Relaxed structures from a DFT study of interstitial H in amorphous In-Zn oxide (In:Zn = 5:1)

They can include metastable forms and reference structures, such as a clean host or a free molecule. Learned potentials proposed many of the starting structures, and made any amorphous part.

A periodic cell (HIn60O102Zn12, charge +1), relaxed in r2SCAN:
175
Lattice="13.2524 0 0 0 13.2524 0 0 0 13.2524" pbc="T T T"
O 12.235 5.437 0.008
In 10.805 6.957 0.041
In 6.819 9.672 0.048
O 4.331 2.25 0.095
O 4.725 9.875 0.243
In 7.467 6.445 0.309
Zn 4.237 11.693 0.385
O 9.008 0.08 0.468
O 6.382 4.684 0.531
In 10.081 11.47 0.605
O 11.376 2.865 0.716
O 6.042 12.679 0.84
O 1.765 4.103 0.897
Zn 9.756 4.333 1.086
O 1.527 9.283 1.302
O 6.861 8.098 1.387
O 8.349 10.574 1.403
O 3.095 12.926 1.362
O 11.687 10.212 1.472
In 10.135 1.379 1.674
In 12.963 11.987 1.736
In 4.801 1.027 1.764
In 1.645 2.197 1.773
In 12.66 4.567 1.852
In 2.348 5.899 1.854
In 12.982 8.27 1.883
O 10.969 7.626 2.018
O 8.404 5.723 2.1
O 11.025 12.746 2.098
O 8.816 2.96 2.189
In 7.006 4.101 2.437
O 3.51 7.622 2.4
O 0.581 0.544 2.521
O 0.405 6.317 2.626
In 7.174 11.937 2.556
Zn 10.265 9.484 2.675
O 10.849 4.745 2.879
O 5.984 2.349 3.003
O 3.234 1.82 3.081
O 0.384 3.27 3.143
Zn 7.32 8.57 3.098
In 2.297 9.329 3.312
O 0.891 11.275 3.282
In 2.445 12.779 3.366
In 9.871 6.543 3.481
O 8.378 0.017 3.566
O 5.524 12.968 3.553
O 10.915 1.644 3.738
O 3.034 5.005 3.673
O 3.485 10.953 3.789
O 5.77 4.857 3.987
O 9.114 8.473 3.959
O 0.132 8.86 3.959
O 6.791 10.369 3.991
In 12.986 1.429 4.241
In 4.319 3.272 4.195
In 9.804 3.388 4.185
In 4.381 6.845 4.165
O 10.768 10.631 4.238
In 10.281 12.794 4.264
Zn 1.226 4.455 4.447
O 6.394 7.51 4.494
In 6.807 1.096 4.677
In 12.831 10.825 4.847
O 8.853 5.376 4.981
In 5.156 11.326 4.953
O 1.762 0.561 5.145
O 2.765 8.145 5.111
O 11.239 7.128 5.213
O 12.255 12.915 5.229
O 8.298 2.438 5.351
In 0.128 7.423 5.421
In 6.867 5.656 5.612
Zn 7.015 9.035 5.556
O 0.294 2.887 5.671
In 10.376 9.096 5.758
O 5.114 1.852 5.876
O 1.046 5.677 5.923
O 3.292 3.786 6.119
O 10.715 3.891 6.084
O 4.806 6.218 6.244
O 1.221 10.529 6.19
O 6.446 12.665 6.221
O 9.66 12.853 6.296
O 5.287 9.484 6.465
In 2.029 2.215 6.57
O 3.801 11.746 6.569
In 10.077 5.829 6.685
In 3.107 9.56 6.736
O 8.525 9.686 6.658
In 1.834 12.45 6.718
O 11.698 10.513 6.789
In 2.843 6 6.888
In 8.129 11.747 6.96
In 9.093 2.772 7.229
O 7.552 6.929 7.22
In 12.316 3.337 7.29
O 6.779 4.19 7.272
In 11.487 12.812 7.31
In 4.908 3.384 7.437
O 0.174 8.133 7.44
In 4.862 0.173 7.493
O 10.505 7.624 7.704
In 5.506 7.747 7.709
O 11.117 1.711 7.805
O 2.76 0.766 7.87
O 3.329 7.79 7.98
In 0.09 10.185 8.102
O 0.215 12.628 8.063
O 0.821 2.716 8.369
O 9.387 4.627 8.384
O 12.537 5.054 8.439
In 8.66 8.336 8.431
O 3.071 4.839 8.651
O 2.149 10.141 8.724
O 5.299 1.878 8.828
In 12.342 7.082 8.841
O 8.582 1.686 8.879
In 7.358 5.332 8.991
O 7.769 11.81 8.952
O 6.755 8.914 9.117
O 5.586 6.384 9.322
In 1.139 4.569 9.394
O 4.736 12.432 9.407
O 10.905 12.531 9.372
In 1.135 0.964 9.486
Zn 7.026 2.292 9.755
In 6.15 10.849 9.807
In 10.527 1.448 9.853
In 2.517 8.321 9.898
O 8.681 6.668 9.984
O 0.997 6.778 10.014
O 9.569 9.436 10.001
O 12.674 10.086 10.101
H 8.382 0.482 10.158
Zn 4.064 5.614 10.231
O 4.501 9.73 10.259
In 9.309 11.483 10.339
In 3.001 11.207 10.436
O 2.628 1.886 10.647
O 7.117 4 10.634
In 10.022 5.148 10.584
Zn 5.54 7.992 10.64
O 1.325 12.49 10.625
In 4.4 0.874 10.697
O 12.482 1.081 10.782
O 11.473 6.834 10.76
O 10.852 3.293 10.879
In 12.514 12.124 10.913
O 8.878 0.269 10.979
O 3.794 7.311 11.243
Zn 8.55 8.147 11.21
In 11.299 9.117 11.305
O 0.731 4.189 11.395
O 6.299 1.403 11.465
O 4.085 4.262 11.488
O 2.129 9.574 11.656
O 7.305 11.126 11.706
O 10.785 11.252 11.907
In 0.415 6.366 12.03
O 6.858 7.902 12.045
O 3.643 12.557 11.969
In 12.501 2.763 12.164
In 2.542 3.215 12.328
In 5.794 3.448 12.259
In 7.352 13.165 12.512
Zn 1.823 13.172 12.612
O 9.338 5.503 12.739
O 9.739 8.59 12.658
O 12.709 8.272 12.796
Zn 0.669 9.94 12.842
O 1.061 1.71 13.032
O 0.267 11.86 12.982
O 2.037 6.761 13.248
In 3.256 8.432 13.152

A periodic cell (HIn60O102Zn12, charge +1), relaxed in HSE06:
175
Lattice="13.2524 0 0 0 13.2524 0 0 0 13.2524" pbc="T T T"
O 12.254 5.463 0.037
O 2.04 6.78 0.025
In 10.822 6.974 0.04
In 6.8 9.666 0.037
O 4.352 2.226 0.055
In 7.478 6.445 0.318
O 4.712 9.86 0.255
O 9.034 0.117 0.44
Zn 4.25 11.697 0.387
O 6.43 4.665 0.511
In 10.061 11.488 0.604
O 11.383 2.873 0.711
O 6.043 12.705 0.831
O 1.85 4.091 0.895
Zn 9.75 4.345 1.1
O 1.511 9.271 1.331
O 8.289 10.636 1.335
O 6.91 8.105 1.376
O 11.652 10.241 1.444
O 3.104 12.934 1.369
In 4.798 1.035 1.743
In 10.149 1.392 1.673
In 12.937 11.991 1.744
In 1.642 2.209 1.772
In 12.641 4.567 1.865
In 2.391 5.878 1.853
In 13.035 8.201 1.912
O 11.028 7.599 2.027
O 8.413 5.718 2.107
O 11.014 12.762 2.1
O 8.834 2.961 2.211
In 7.017 4.095 2.428
O 3.51 7.602 2.421
O 0.577 0.557 2.52
O 0.448 6.264 2.629
In 7.163 11.938 2.551
Zn 10.351 9.466 2.693
O 10.851 4.748 2.903
O 5.996 2.34 2.958
O 3.242 1.837 3.056
O 0.386 3.28 3.133
Zn 7.327 8.579 3.099
In 2.312 9.346 3.315
O 0.864 11.289 3.283
In 2.419 12.794 3.348
In 9.877 6.546 3.487
O 5.549 12.965 3.543
O 8.388 13.236 3.574
O 10.93 1.651 3.74
O 3.07 4.993 3.685
O 3.469 10.993 3.774
O 9.143 8.481 3.927
O 5.815 4.822 4.001
O 0.151 8.841 3.978
O 6.765 10.371 3.986
In 12.998 1.438 4.246
In 4.339 3.269 4.167
In 9.813 3.383 4.198
In 4.364 6.883 4.193
O 10.798 10.633 4.251
In 10.296 12.797 4.267
Zn 1.231 4.506 4.413
O 6.386 7.519 4.486
In 6.834 1.092 4.635
In 12.841 10.824 4.863
In 5.141 11.347 4.932
O 8.866 5.4 4.996
O 1.767 0.583 5.136
O 2.822 8.231 5.089
O 11.238 7.154 5.234
O 12.26 12.925 5.232
O 8.328 2.411 5.36
In 0.109 7.447 5.478
In 6.873 5.691 5.597
Zn 6.981 9.053 5.563
O 0.31 2.901 5.673
O 5.147 1.836 5.764
In 10.368 9.112 5.761
O 1.106 5.732 5.893
O 10.714 3.896 6.093
O 3.354 3.761 6.189
O 4.799 6.238 6.232
O 1.22 10.54 6.211
O 6.43 12.652 6.232
O 9.673 12.797 6.293
O 5.284 9.494 6.498
In 2.03 2.239 6.591
O 3.784 11.741 6.555
In 10.08 5.827 6.693
In 3.11 9.568 6.749
O 8.523 9.685 6.651
In 1.821 12.467 6.69
O 11.712 10.505 6.789
In 2.872 5.951 6.931
In 8.117 11.743 6.957
In 9.094 2.794 7.238
O 6.827 4.207 7.246
O 7.514 6.947 7.225
In 5.05 3.26 7.316
In 12.315 3.325 7.28
In 11.489 12.813 7.31
In 4.85 0.099 7.52
O 0.138 8.142 7.478
O 10.475 7.611 7.713
In 5.488 7.748 7.718
O 2.761 0.762 7.846
O 11.119 1.712 7.803
O 3.315 7.794 7.973
O 0.22 12.64 8.046
In 0.087 10.196 8.115
O 0.803 2.709 8.385
O 9.375 4.637 8.383
O 12.514 5.067 8.399
In 8.638 8.333 8.43
O 2.935 4.918 8.723
O 2.137 10.122 8.743
O 5.331 1.818 8.767
O 8.601 1.698 8.879
In 12.303 7.084 8.861
O 7.764 11.774 8.944
In 7.337 5.333 8.99
O 6.743 8.905 9.128
O 5.564 6.373 9.313
In 1.051 4.581 9.418
O 4.728 12.409 9.43
O 10.909 12.541 9.367
In 1.148 0.953 9.482
In 10.532 1.454 9.847
Zn 7.026 2.261 9.758
In 6.15 10.832 9.829
In 2.485 8.301 9.887
O 8.654 6.651 9.985
O 9.553 9.435 9.998
H 8.393 0.474 10.139
O 0.931 6.809 10.057
O 12.639 10.107 10.1
Zn 4.034 5.604 10.229
O 4.497 9.735 10.283
In 9.317 11.482 10.315
In 2.98 11.181 10.453
O 7.078 3.983 10.606
In 10.007 5.154 10.59
Zn 5.526 7.976 10.642
O 1.305 12.482 10.617
In 4.407 0.834 10.727
O 2.648 1.846 10.653
O 12.472 1.081 10.789
O 11.424 6.837 10.754
O 10.851 3.303 10.872
In 12.5 12.131 10.923
O 8.877 0.254 10.959
O 3.763 7.318 11.231
Zn 8.546 8.134 11.209
In 11.283 9.129 11.307
O 0.715 4.182 11.415
O 6.298 1.378 11.455
O 4.08 4.271 11.511
O 2.103 9.563 11.659
O 7.279 11.132 11.704
O 10.766 11.261 11.903
O 3.617 12.53 11.971
In 0.432 6.374 12.064
O 6.852 7.894 12.051
In 12.495 2.755 12.16
In 5.788 3.45 12.246
In 2.553 3.196 12.317
In 7.367 13.156 12.512
O 9.745 8.579 12.648
Zn 1.806 13.17 12.614
O 9.352 5.524 12.752
O 12.697 8.268 12.797
Zn 0.651 9.934 12.869
O 1.062 1.722 13.036
O 0.256 11.861 12.999
In 3.251 8.437 13.113

A periodic cell (HIn60O102Zn12, charge -1), relaxed in r2SCAN:
175
Lattice="13.2524 0 0 0 13.2524 0 0 0 13.2524" pbc="T T T"
In 10.818 6.911 0.044
O 4.29 2.28 0.14
In 6.903 9.629 0.14
O 4.785 9.845 0.172
In 7.491 6.421 0.304
Zn 4.277 11.676 0.32
O 6.391 4.666 0.511
In 9.887 11.396 0.473
O 11.318 2.804 0.685
O 6.006 12.622 0.803
O 8.685 13.226 0.816
O 1.713 4.091 0.883
Zn 9.767 4.281 1.081
O 1.546 9.232 1.285
O 3.087 12.916 1.31
O 6.882 8.045 1.441
O 11.715 10.144 1.477
In 4.808 0.998 1.748
In 10.07 1.317 1.66
In 1.649 2.173 1.744
In 12.888 11.947 1.686
In 12.671 4.544 1.835
In 2.336 5.891 1.829
O 8.503 10.415 1.751
In 12.935 8.304 1.889
O 10.937 7.595 2.016
O 10.956 12.679 2.004
O 8.421 5.688 2.094
O 8.807 2.941 2.209
O 3.533 7.598 2.35
In 7.004 4.098 2.43
O 0.543 0.525 2.472
In 7.281 12.035 2.481
O 0.391 6.313 2.596
Zn 10.178 9.523 2.645
O 10.865 4.71 2.881
O 5.972 2.361 3
O 3.229 1.805 3.063
O 0.389 3.244 3.133
Zn 7.37 8.648 3.122
O 0.861 11.254 3.237
In 2.301 9.326 3.283
In 2.397 12.761 3.3
In 9.874 6.519 3.483
O 5.566 13.001 3.51
O 3.029 4.992 3.642
O 8.381 0.022 3.694
O 10.909 1.603 3.709
O 3.498 10.968 3.685
O 5.768 4.882 3.973
O 9.131 8.429 4.027
O 0.149 8.832 3.964
O 6.795 10.413 3.995
In 4.412 6.863 4.129
In 12.978 1.409 4.217
In 4.318 3.275 4.172
In 9.808 3.355 4.184
O 10.769 10.615 4.229
In 10.293 12.752 4.258
Zn 1.221 4.45 4.414
O 6.404 7.548 4.499
In 6.809 1.11 4.694
In 12.822 10.798 4.822
In 5.157 11.37 4.87
O 8.849 5.366 4.987
O 1.734 0.57 5.087
O 2.838 8.188 5.056
O 11.242 7.081 5.223
O 12.26 12.895 5.22
O 8.284 2.467 5.361
In 0.097 7.394 5.418
In 6.866 5.683 5.614
Zn 6.99 9.088 5.569
O 0.241 2.879 5.667
In 10.353 9.082 5.755
O 5.101 1.863 5.858
O 1.082 5.677 5.881
O 3.297 3.786 6.107
O 10.707 3.863 6.09
O 4.812 6.246 6.221
O 1.222 10.521 6.152
O 6.44 12.671 6.224
O 9.676 12.84 6.298
In 1.997 2.234 6.527
O 5.294 9.513 6.535
O 3.773 11.767 6.45
In 10.073 5.813 6.689
In 3.119 9.569 6.717
O 8.515 9.708 6.672
In 1.803 12.457 6.662
O 11.7 10.479 6.759
In 2.866 5.976 6.869
In 8.132 11.784 7.003
In 9.102 2.748 7.243
O 7.545 6.947 7.241
In 12.284 3.296 7.329
O 6.739 4.222 7.261
In 11.482 12.817 7.326
In 4.813 0.191 7.415
O 0.171 8.105 7.419
In 4.899 3.367 7.468
O 10.491 7.62 7.703
In 5.505 7.756 7.73
O 2.721 0.784 7.801
O 11.097 1.686 7.866
O 3.312 7.769 7.95
O 0.216 12.625 8.031
In 0.079 10.164 8.069
O 0.826 2.726 8.358
O 9.376 4.622 8.378
O 12.555 5.064 8.391
In 8.654 8.368 8.446
O 3.098 4.819 8.643
O 2.123 10.119 8.674
O 8.546 1.598 8.806
O 5.313 1.828 8.81
In 12.337 7.084 8.84
In 7.351 5.313 8.999
O 7.776 11.73 8.986
O 6.751 8.933 9.172
O 5.589 6.389 9.333
O 4.537 12.408 9.257
In 1.147 4.576 9.373
O 10.924 12.453 9.357
In 1.118 0.968 9.476
In 6.032 10.905 9.718
Zn 7.09 2.143 9.821
In 10.362 1.334 9.937
In 2.537 8.31 9.879
O 8.669 6.664 10.001
O 1.015 6.758 10.001
O 9.582 9.454 10.011
O 4.422 9.68 10.113
O 12.712 10.007 10.068
Zn 4.078 5.614 10.241
In 2.948 11.188 10.393
In 9.308 11.537 10.431
In 4.411 0.8 10.644
O 2.651 1.863 10.616
O 7.097 3.94 10.596
In 10.008 5.132 10.585
O 1.303 12.478 10.582
O 12.467 1.063 10.747
O 11.488 6.789 10.75
Zn 5.556 8.023 10.657
O 10.819 3.267 10.844
In 12.523 12.1 10.884
O 3.821 7.311 11.246
Zn 8.548 8.189 11.205
O 9.103 0.229 11.252
In 11.31 9.101 11.302
H 6.15 11.934 11.27
O 0.717 4.162 11.364
O 6.249 1.418 11.496
O 4.059 4.272 11.505
O 2.138 9.55 11.648
O 10.937 11.18 11.933
O 3.603 12.527 11.929
In 0.416 6.338 12.018
In 12.458 2.727 12.122
O 6.872 7.893 12.072
In 5.771 3.426 12.245
In 2.522 3.184 12.303
O 8.11 10.985 12.312
In 7.375 13.089 12.418
Zn 1.831 13.141 12.639
O 9.341 5.461 12.741
O 9.763 8.528 12.66
O 12.723 8.226 12.784
Zn 0.675 9.908 12.838
O 1.048 1.694 13.005
O 0.326 11.83 12.978
In 3.277 8.407 13.147
O 12.23 5.378 13.235
O 2.062 6.72 13.208

A periodic cell (HIn60O102Zn12, charge -1), relaxed in HSE06:
175
Lattice="13.2524 0 0 0 13.2524 0 0 0 13.2524" pbc="T T T"
O 12.247 5.399 0.001
In 10.837 6.93 0.039
O 4.317 2.27 0.128
In 6.906 9.62 0.117
O 4.79 9.828 0.176
In 7.502 6.416 0.313
Zn 4.3 11.678 0.31
O 6.431 4.646 0.494
In 9.871 11.442 0.46
O 11.315 2.807 0.675
O 8.706 0.018 0.787
O 6.025 12.632 0.801
O 1.769 4.094 0.887
Zn 9.766 4.287 1.091
O 1.54 9.218 1.31
O 3.103 12.918 1.311
O 6.949 8.063 1.426
O 11.741 10.135 1.496
In 4.808 1.001 1.737
In 10.086 1.331 1.663
O 8.522 10.457 1.747
In 12.88 11.945 1.691
In 1.639 2.198 1.752
In 2.352 5.893 1.835
In 12.661 4.574 1.851
In 12.938 8.308 1.928
O 10.957 7.577 2.015
O 10.961 12.689 1.983
O 8.416 5.682 2.105
O 8.82 2.943 2.232
In 7.009 4.092 2.423
O 3.537 7.576 2.378
O 0.546 0.539 2.474
In 7.287 12.035 2.477
O 0.41 6.31 2.588
Zn 10.182 9.544 2.634
O 10.863 4.718 2.896
O 3.232 1.819 3.044
O 5.979 2.358 2.977
O 0.375 3.263 3.126
Zn 7.36 8.649 3.133
O 0.841 11.269 3.247
In 2.316 9.338 3.284
In 2.374 12.774 3.279
In 9.87 6.527 3.48
O 5.598 13.006 3.492
O 8.398 0.002 3.689
O 10.923 1.604 3.711
O 3.044 4.978 3.652
O 3.484 11.005 3.662
O 5.793 4.858 3.984
O 9.143 8.437 4.006
O 0.168 8.825 3.997
O 6.765 10.412 3.993
In 4.328 3.275 4.146
In 12.989 1.413 4.221
In 9.819 3.354 4.189
In 4.393 6.885 4.16
O 10.781 10.626 4.232
In 10.305 12.755 4.265
Zn 1.226 4.478 4.402
O 6.388 7.555 4.501
In 6.839 1.108 4.662
In 12.826 10.796 4.833
In 5.141 11.401 4.833
O 8.854 5.388 4.997
O 2.896 8.269 5.04
O 1.739 0.581 5.082
O 11.234 7.104 5.235
O 12.261 12.904 5.223
O 8.316 2.443 5.368
In 0.07 7.409 5.467
In 6.867 5.715 5.601
Zn 6.947 9.107 5.585
O 0.265 2.887 5.668
In 10.337 9.098 5.741
O 5.129 1.827 5.784
O 1.129 5.726 5.858
O 10.717 3.872 6.088
O 3.349 3.753 6.161
O 4.796 6.251 6.214
O 1.22 10.529 6.173
O 6.437 12.657 6.218
O 9.688 12.79 6.302
O 3.765 11.761 6.425
In 2.002 2.243 6.551
O 5.291 9.508 6.593
In 1.793 12.465 6.64
In 10.07 5.813 6.689
In 3.125 9.575 6.732
O 8.512 9.704 6.668
O 11.711 10.46 6.748
In 2.882 5.937 6.914
In 8.123 11.776 7.001
In 9.121 2.764 7.245
O 6.771 4.242 7.235
O 7.508 6.964 7.245
In 12.291 3.287 7.316
In 11.483 12.824 7.33
In 4.807 0.134 7.414
In 5.021 3.26 7.358
O 0.135 8.103 7.454
O 10.463 7.601 7.711
In 5.488 7.746 7.748
O 2.725 0.771 7.782
O 11.102 1.691 7.858
O 3.297 7.768 7.946
O 0.216 12.639 8.013
In 0.073 10.163 8.075
O 0.815 2.716 8.37
O 9.365 4.628 8.366
O 12.539 5.065 8.368
In 8.638 8.364 8.443
O 2.976 4.885 8.703
O 2.109 10.1 8.686
O 8.567 1.624 8.802
O 5.332 1.778 8.757
In 12.303 7.075 8.857
In 7.337 5.306 8.999
O 7.764 11.697 8.976
O 6.748 8.916 9.198
O 5.572 6.367 9.326
O 4.532 12.386 9.259
In 1.074 4.581 9.402
O 10.92 12.466 9.357
In 1.124 0.96 9.478
In 6.025 10.884 9.729
Zn 7.092 2.119 9.818
In 10.362 1.337 9.935
In 2.518 8.294 9.873
O 8.65 6.639 9.999
O 0.961 6.783 10.041
O 9.57 9.454 10.006
O 4.41 9.677 10.119
O 12.676 10.036 10.061
Zn 4.048 5.6 10.241
In 2.929 11.168 10.399
In 9.302 11.535 10.416
In 4.412 0.764 10.64
O 2.663 1.826 10.627
O 7.07 3.922 10.574
In 9.998 5.132 10.594
O 1.288 12.469 10.571
O 11.442 6.788 10.741
Zn 5.55 7.998 10.66
O 12.461 1.065 10.757
O 10.812 3.271 10.846
In 12.513 12.107 10.889
O 9.079 0.22 11.217
O 3.801 7.313 11.234
Zn 8.551 8.165 11.199
In 11.298 9.117 11.3
H 6.139 11.909 11.274
O 0.707 4.153 11.386
O 6.234 1.398 11.479
O 4.057 4.265 11.518
O 2.124 9.541 11.648
O 10.925 11.194 11.936
O 3.591 12.503 11.921
In 12.453 2.723 12.124
In 0.435 6.351 12.053
O 6.874 7.876 12.078
In 5.767 3.422 12.234
In 2.535 3.167 12.304
O 8.098 10.995 12.317
In 7.379 13.095 12.413
O 9.771 8.523 12.643
Zn 1.831 13.14 12.65
O 9.354 5.481 12.755
O 12.713 8.227 12.771
Zn 0.669 9.901 12.861
O 1.058 1.706 13.016
O 0.324 11.829 12.992
In 3.276 8.415 13.117
O 2.079 6.734 13.224

A periodic cell (In60O102Zn12), relaxed in r2SCAN:
174
Lattice="13.2524 0 0 0 13.2524 0 0 0 13.2524" pbc="T T T"
O 4.335 2.31 0.144
In 10.814 6.969 0.057
In 6.876 9.674 0.101
O 4.756 9.875 0.206
In 7.481 6.467 0.337
Zn 4.28 11.706 0.361
O 6.408 4.686 0.499
In 10.042 11.472 0.558
O 11.374 2.841 0.701
O 8.789 -0.001 0.823
O 6.033 12.682 0.815
O 1.744 4.105 0.885
Zn 9.769 4.33 1.09
O 1.538 9.275 1.304
O 3.087 12.964 1.296
O 6.884 8.122 1.459
O 11.715 10.202 1.492
O 8.515 10.49 1.634
In 10.138 1.381 1.686
In 12.962 11.965 1.711
In 4.821 1.045 1.75
In 1.653 2.199 1.753
In 12.669 4.562 1.829
In 2.333 5.909 1.835
In 12.954 8.321 1.908
O 10.938 7.657 2.031
O 8.398 5.739 2.121
O 11.045 12.752 2.05
O 8.825 2.974 2.202
In 7.01 4.127 2.419
O 3.532 7.614 2.351
O 0.571 0.55 2.501
In 7.319 12.065 2.474
O 0.388 6.329 2.596
Zn 10.153 9.54 2.639
O 10.861 4.761 2.87
O 5.98 2.412 3.021
O 3.24 1.828 3.074
O 0.391 3.27 3.136
Zn 7.302 8.646 3.178
In 2.337 9.377 3.292
O 0.899 11.275 3.277
In 2.415 12.818 3.304
In 9.865 6.565 3.485
O 5.611 13.068 3.488
O 3.539 11.042 3.626
O 8.407 0.037 3.704
O 10.933 1.653 3.738
O 3.035 5.02 3.656
O 5.77 4.947 3.956
O 9.098 8.48 4.014
O 0.19 8.843 3.989
O 6.787 10.444 4.039
In 4.421 6.871 4.13
In 13 1.439 4.242
In 4.321 3.31 4.187
In 9.826 3.408 4.189
O 10.777 10.644 4.22
In 10.332 12.792 4.26
Zn 1.22 4.472 4.42
O 6.365 7.633 4.626
In 6.839 1.162 4.692
In 12.839 10.809 4.842
In 5.161 11.488 4.82
O 8.857 5.379 4.971
O 1.762 0.584 5.118
O 3.02 8.319 5.052
O 11.19 7.137 5.228
O 12.291 12.914 5.236
O 8.307 2.504 5.356
In 0.021 7.417 5.453
In 6.882 5.668 5.613
O 0.275 2.913 5.68
In 10.325 9.137 5.74
Zn 6.962 9.189 5.656
O 5.116 1.894 5.869
O 1.092 5.74 5.851
O 3.291 3.795 6.117
O 10.728 3.899 6.098
O 4.811 6.193 6.241
O 1.247 10.522 6.177
O 6.462 12.704 6.22
O 9.719 12.91 6.294
O 3.821 11.749 6.455
In 2.014 2.233 6.558
In 10.026 5.824 6.715
O 8.527 9.759 6.721
In 1.833 12.451 6.672
In 3.151 9.573 6.771
O 11.716 10.486 6.76
In 2.847 5.962 6.89
O 5.409 9.602 6.943
In 8.192 11.887 7.029
In 9.14 2.73 7.239
O 7.63 6.884 7.237
In 12.302 3.316 7.336
O 6.756 4.216 7.267
In 11.509 12.825 7.346
In 4.844 0.24 7.415
O 0.193 8.116 7.447
In 4.896 3.415 7.494
O 10.536 7.595 7.736
O 2.748 0.762 7.821
In 5.541 7.588 7.751
O 11.127 1.698 7.876
O 3.339 7.744 7.962
In 0.096 10.173 8.091
O 0.234 12.605 8.054
O 0.835 2.701 8.374
O 9.406 4.578 8.402
O 12.607 5.062 8.409
In 8.706 8.329 8.45
O 8.548 1.518 8.746
O 3.11 4.799 8.651
O 2.155 10.122 8.699
O 5.314 1.849 8.82
In 12.365 7.072 8.864
In 7.402 5.243 9.04
In 5.856 10.619 8.953
O 7.622 11.686 8.957
O 6.799 8.743 9.214
O 4.631 12.371 9.25
In 1.168 4.546 9.406
O 5.618 6.276 9.366
O 10.855 12.437 9.351
In 1.116 0.938 9.491
Zn 7.131 2.073 9.817
In 10.363 1.325 9.928
In 2.555 8.304 9.896
O 8.703 6.627 10.024
O 1.04 6.754 10.016
O 9.55 9.471 10.015
O 4.461 9.665 10.114
O 12.699 10.034 10.09
Zn 4.064 5.608 10.268
In 3.005 11.181 10.434
In 9.162 11.54 10.428
In 4.409 0.808 10.604
O 2.639 1.845 10.631
O 7.175 3.856 10.625
In 10.044 5.124 10.639
O 1.317 12.452 10.611
O 12.462 1.035 10.749
Zn 5.565 8.011 10.689
O 11.51 6.802 10.775
O 10.834 3.247 10.864
In 12.49 12.095 10.887
O 9.059 0.26 11.218
Zn 8.516 8.175 11.19
O 3.836 7.304 11.261
In 11.27 9.132 11.298
O 0.726 4.162 11.393
O 6.248 1.354 11.477
O 4.087 4.219 11.473
O 2.16 9.553 11.656
O 10.836 11.212 11.925
O 3.669 12.538 11.924
In 0.401 6.366 12.024
O 7.673 11.109 12.047
In 12.485 2.707 12.125
O 6.866 7.887 12.104
In 5.809 3.42 12.237
In 2.544 3.183 12.316
In 7.425 13.185 12.494
Zn 1.845 13.146 12.611
O 9.722 8.565 12.655
O 9.351 5.496 12.773
O 12.704 8.274 12.793
Zn 0.676 9.919 12.822
O 1.063 1.695 13.014
O 0.306 11.84 12.976
O 2.045 6.752 13.219
In 3.275 8.424 13.182
O 12.223 5.432 13.251
